Relaxed point defects in Mg2OSe (Pmmn)

Each is one defect in a periodic cell, named by the atoms that it adds and removes. Nearby atoms may have rearranged, and its site needn't be the most stable one. Unless it was free, the lattice is the bulk crystal's, which may come from another functional.

Mg in place of one Se atom (Mg33O16Se15, charge -3, atomic moments summing to 0.4 μB), loosely relaxed in r2SCAN:
64
Lattice="-7.3672 0 8.0924 -7.3672 0 -8.0924 -7.3672 -8.0936 0" pbc="T T T"
Se -11.952 -5.08 -6.79
Se -8.29 -0.984 -6.783
Mg -13.813 -7.063 -6.704
Mg -10.121 -3.03 -6.732
O -13.812 -7.07 -4.719
O -10.123 -3.031 -4.678
Mg -10.096 -5.05 -4.494
Mg -10.149 -1.01 -4.496
Mg -13.813 -5.121 -4.09
Mg -6.446 -0.935 -4.131
Mg -11.931 -3.017 -3.729
Mg -8.317 -3.042 -3.719
Mg -15.694 -7.074 -3.62
Mg -11.931 -7.074 -3.62
O -15.778 -4.992 -3.502
O -11.847 -4.992 -3.503
O -8.397 -1.061 -3.499
O -4.494 -1.061 -3.5
O -8.283 -5.062 -3.446
O -11.971 -1.001 -3.445
Mg -13.812 -7.059 -1.353
Mg -8.302 -5.073 -1.387
Mg -15.554 -5.007 -1.426
Mg -12.071 -5.008 -1.426
Se -10.128 -3.03 -1.351
Mg -11.954 -0.987 -1.386
Mg -8.17 -1.039 -1.419
Mg -4.721 -1.037 -1.42
Se -17.53 -7.076 -1.329
Se -10.094 -7.076 -1.329
Se -6.443 -3.188 -1.336
Se -13.811 -2.864 -1.316
Mg -17.459 -7.081 1.344
Mg -13.813 -7.096 1.337
Mg -10.166 -7.081 1.344
Se -8.306 -5.082 1.304
Se -11.968 -0.984 1.309
Se -15.68 -4.968 1.409
Se -11.945 -4.967 1.408
Mg -6.446 -3.132 1.426
Mg -10.135 -3.03 1.361
Mg -13.813 -2.941 1.422
Se -8.321 -1.107 1.424
Se -4.57 -1.109 1.423
O -17.462 -7.077 3.406
O -13.813 -7.084 3.414
O -10.163 -7.077 3.406
O -10.134 -3.031 3.415
O -6.445 -3.076 3.477
O -13.813 -2.989 3.472
Mg -13.813 -5.041 3.65
Mg -10.161 -5.05 3.598
Mg -10.108 -1.01 3.597
Mg -6.445 -1.025 3.664
Mg -15.649 -7.079 4.42
Mg -11.976 -7.079 4.42
Mg -11.941 -3.042 4.372
Mg -8.327 -3.017 4.365
O -11.975 -5.062 4.645
O -8.287 -1.001 4.648
Se -13.813 -7.075 6.719
Mg -11.956 -5.075 6.705
Se -10.136 -3.031 6.741
Mg -8.304 -0.988 6.707
